Relaxed crystal structures

Li2TaO3 (I4/mmm), relaxed in r2SCAN:
{"group": "I4/mmm", "cell": {"a": 3.032, "c": 12.283}, "sites": [["Li", "4e", 0, 0, 0.3143], ["Ta", "2a", 0, 0, 0], ["O", "2b", 0, 0, 0.5], ["O", "4e", 0, 0, 0.1562]]}

Li2TaO3 (P21/m), relaxed in r2SCAN:
{"group": "P2_1/m", "cell": {"a": 5.152, "b": 8.88, "c": 5.359, "beta": 111.36}, "sites": [["Ta", "4f", 0.2276, 0.0737, 0.0152], ["Li", "2e", 0.7286, 0.25, 0.03], ["Li", "2e", 0.2678, 0.25, 0.5117], ["Li", "4f", 0.7611, 0.0938, 0.4803], ["O", "2e", 0.9746, 0.75, 0.216], ["O", "2e", 0.477, 0.25, 0.2495], ["O", "4f", 0.0078, 0.0828, 0.2668], ["O", "4f", 0.4981, 0.9246, 0.2161]]}

Li2TaO3 (Pc), relaxed in r2SCAN:
{"group": "Pc", "cell": {"a": 15.129, "b": 5.875, "c": 5.061, "beta": 96.21}, "sites": [["Ta", "2a", 0, 0.1247, 0], ["Ta", "2a", -0.0005, 0.6257, 0.0009], ["O", "2a", 0.0878, 0.1246, 0.6952], ["O", "2a", 0.0881, 0.6251, 0.6959], ["Li", "2a", 0.1709, 0.1295, 0.3843], ["Li", "2a", 0.1735, 0.608, 0.4006], ["O", "2a", 0.2621, 0.1117, 0.073], ["O", "2a", 0.2568, 0.6309, 0.0952], ["Ta", "2a", 0.3347, 0.158, 0.7722], ["Li", "2a", 0.3342, 0.6261, 0.774], ["O", "2a", 0.408, 0.1112, 0.4742], ["O", "2a", 0.4142, 0.6335, 0.4532], ["Li", "2a", 0.4954, 0.1342, 0.1636], ["Li", "2a", 0.4956, 0.5893, 0.1601], ["O", "2a", 0.5865, 0.1107, 0.8499], ["O", "2a", 0.5798, 0.6329, 0.8697], ["Ta", "2a", 0.6584, 0.158, 0.5501], ["Li", "2a", 0.6577, 0.6261, 0.5486], ["O", "2a", 0.7323, 0.1122, 0.2509], ["O", "2a", 0.7373, 0.6317, 0.2274], ["Li", "2a", 0.8195, 0.13, 0.9444], ["Li", "2a", 0.8169, 0.6053, 0.9167], ["O", "2a", 0.9121, 0.1235, 0.6389], ["O", "2a", 0.9109, 0.6256, 0.6375]]}

LiTaO2 (R3m), relaxed in r2SCAN:
{"group": "R3m", "cell": {"a": 2.914, "c": 16.621}, "sites": [["Ta", "3a", 0, 0, 0], ["O", "3a", 0, 0, 0.4096], ["O", "3a", 0, 0, 0.2508], ["Li", "3a", 0, 0, 0.5197]]}

Li2TaO3 (Pmc21), relaxed in r2SCAN:
{"group": "Pmc2_1", "cell": {"a": 15.095, "b": 5.874, "c": 5.063}, "sites": [["Ta", "2a", 0, 0.1248, 0], ["Ta", "2a", 0, 0.6256, 0.0013], ["O", "4c", 0.0873, 0.1242, 0.667], ["O", "4c", 0.0879, 0.6253, 0.6675], ["Li", "4c", 0.1718, 0.1293, 0.3289], ["Li", "4c", 0.1743, 0.6082, 0.3454], ["O", "4c", 0.2613, 0.1119, 0.9884], ["O", "4c", 0.2556, 0.6324, 0.0125], ["Ta", "4c", 0.3342, 0.1589, 0.6658], ["Li", "4c", 0.3331, 0.6258, 0.6662], ["O", "4c", 0.4071, 0.1113, 0.3432], ["O", "4c", 0.4113, 0.6299, 0.3213], ["Li", "2b", 0.5, 0.1321, 0.0123], ["Li", "2b", 0.5, 0.595, -0.0094]]}

Li2TaO3 (P-1), relaxed in r2SCAN:
{"group": "P-1", "cell": {"a": 15.004, "b": 5.839, "c": 5.17, "alpha": 90.04, "beta": 91.64, "gamma": 90}, "sites": [["Ta", "2i", 0.0005, 0.1249, 0.7844], ["Ta", "2i", 0.0006, 0.6253, 0.784], ["O", "2i", 0.0748, 0.1243, 0.4312], ["O", "2i", 0.0764, 0.6254, 0.431], ["O", "2i", 0.0992, 0.8756, 0.9054], ["O", "2i", 0.0993, 0.3748, 0.9043], ["Li", "2i", 0.1791, 0.1315, 0.0475], ["Li", "2i", 0.1699, 0.8714, 0.5806], ["Li", "2i", 0.1799, 0.612, 0.0729], ["Li", "2i", 0.1753, 0.3935, 0.5888], ["O", "2i", 0.2651, 0.1136, 0.7246], ["O", "2i", 0.2653, 0.8876, 0.2235], ["O", "2i", 0.2605, 0.6323, 0.7527], ["O", "2i", 0.257, 0.37, 0.2586], ["Ta", "2i", 0.3366, 0.1575, 0.4082], ["Ta", "2i", 0.3391, 0.8445, 0.908], ["Li", "2i", 0.3365, 0.6289, 0.4122], ["Li", "2i", 0.3398, 0.3738, 0.9066], ["O", "2i", 0.4096, 0.1141, 0.0946], ["O", "2i", 0.4106, 0.8898, 0.5939], ["O", "2i", 0.4179, 0.6338, 0.0656], ["O", "2i", 0.4169, 0.3671, 0.564], ["Li", "2i", 0.5007, 0.1352, 0.7437], ["Li", "2i", 0.5009, 0.5935, 0.7496]]}

Li2TaO3 (Ama2), relaxed in r2SCAN:
{"group": "Ama2", "cell": {"a": 29.749, "b": 5.091, "c": 8.743}, "sites": [["Ta", "4a", 0, 0, 0.012], ["Li", "4a", 0, 0, 0.3397], ["Li", "4a", 0, 0, 0.6695], ["O", "8c", 0.0388, 0.3155, -0.0063], ["O", "8c", 0.0404, 0.3655, 0.3452], ["O", "8c", 0.0387, 0.337, 0.6683], ["Ta", "8c", 0.0876, 0.6765, 0.3313], ["Li", "8c", 0.0845, 0.6767, -0.0037], ["Li", "8c", 0.0846, 0.6814, 0.6678], ["O", "8c", 0.1203, 0.0217, 0.9902], ["O", "8c", 0.1183, 0.9992, 0.331], ["O", "8c", 0.1186, 0.0179, 0.6696], ["Li", "8c", 0.1619, 0.3568, 0.0075], ["Li", "8c", 0.162, 0.3249, 0.3312], ["Li", "8c", 0.162, 0.3591, 0.6528], ["O", "8c", 0.2053, 0.6818, -0.0029], ["O", "8c", 0.2059, 0.6825, 0.3303], ["O", "8c", 0.2053, 0.6821, 0.664], ["Ta", "4b", 0.25, 0.0161, -0.0035], ["Ta", "4b", 0.25, 0.0142, 0.3305], ["Ta", "4b", 0.25, 0.0161, 0.6644]]}

Li2TaO3 (Cmcm), relaxed in r2SCAN:
{"group": "Cmcm", "cell": {"a": 8.838, "b": 5.03, "c": 29.75}, "sites": [["Ta", "4a", 0, 0, 0], ["Li", "8e", 0.3294, 0, 0], ["O", "8f", 0, 0.3188, 0.04], ["O", "16h", 0.3488, 0.3236, 0.0392], ["Ta", "8f", 0, 0.6404, 0.0875], ["Li", "16h", 0.3319, 0.6443, 0.0845], ["O", "8f", 0, 0.96, 0.1199], ["O", "16h", 0.3394, -0.017, 0.1186], ["Li", "8f", 0, 0.2839, 0.1623], ["Li", "16h", 0.3235, 0.3181, 0.1618], ["O", "8f", 0, 0.6368, 0.2059], ["O", "16h", 0.3332, 0.6377, 0.2053], ["Ta", "4c", 0, 0.9694, 0.25], ["Ta", "8g", 0.3339, 0.9713, 0.25]]}

Li2TaO3 (C2), relaxed in r2SCAN:
{"group": "C2", "cell": {"a": 5.091, "b": 8.743, "c": 29.822, "beta": 93.77}, "sites": [["Li", "2a", 0, 0.0202, 0], ["Li", "2a", 0, 0.3343, 0], ["Li", "2a", 0, 0.6453, 0], ["O", "4c", 0.695, 0.9928, 0.0419], ["O", "4c", 0.6741, 0.3338, 0.0448], ["O", "4c", 0.6916, 0.6732, 0.0435], ["Ta", "4c", 0.3644, 0.3342, 0.0749], ["Li", "4c", 0.3638, 0.9988, 0.0778], ["Li", "4c", 0.3691, 0.6713, 0.0777], ["O", "4c", 0.0184, 0.997, 0.1236], ["O", "4c", 0.0683, 0.3482, 0.122], ["O", "4c", 0.0393, 0.6712, 0.1237], ["Ta", "4c", 0.7172, 0.0145, 0.1624], ["Li", "4c", 0.7168, 0.3424, 0.1626], ["Li", "4c", 0.7174, 0.6723, 0.1624], ["O", "4c", 0.417, 0.9966, 0.2012], ["O", "4c", 0.3678, 0.3481, 0.2028], ["O", "4c", 0.3952, 0.6711, 0.2011], ["Ta", "4c", 0.0748, 0.334, 0.2499], ["Li", "4c", 0.0735, 0.9992, 0.2468], ["Li", "4c", 0.0692, 0.6706, 0.247], ["O", "4c", 0.7422, 0.9929, 0.2826], ["O", "4c", 0.764, 0.3338, 0.2806], ["O", "4c", 0.7455, 0.6724, 0.2809], ["Li", "4c", 0.4235, 0.0103, 0.3243], ["Li", "4c", 0.4551, 0.334, 0.3243], ["Li", "4c", 0.4211, 0.6557, 0.3244], ["O", "4c", 0.1146, 0.9999, 0.3676], ["O", "4c", 0.1141, 0.333, 0.3683], ["O", "4c", 0.1144, 0.6668, 0.3676], ["Ta", "4c", 0.7978, 0.9996, 0.4123], ["Ta", "4c", 0.7988, 0.3332, 0.4123], ["Ta", "4c", 0.7979, 0.6668, 0.4123], ["O", "4c", 0.1486, 0.9999, 0.4567], ["O", "4c", 0.1487, 0.3332, 0.4569], ["O", "4c", 0.1486, 0.6665, 0.4567], ["Li", "2b", 0, 0.5, 0.5], ["Li", "2b", 0, 0.8332, 0.5], ["Li", "2b", 0, 0.1663, 0.5]]}
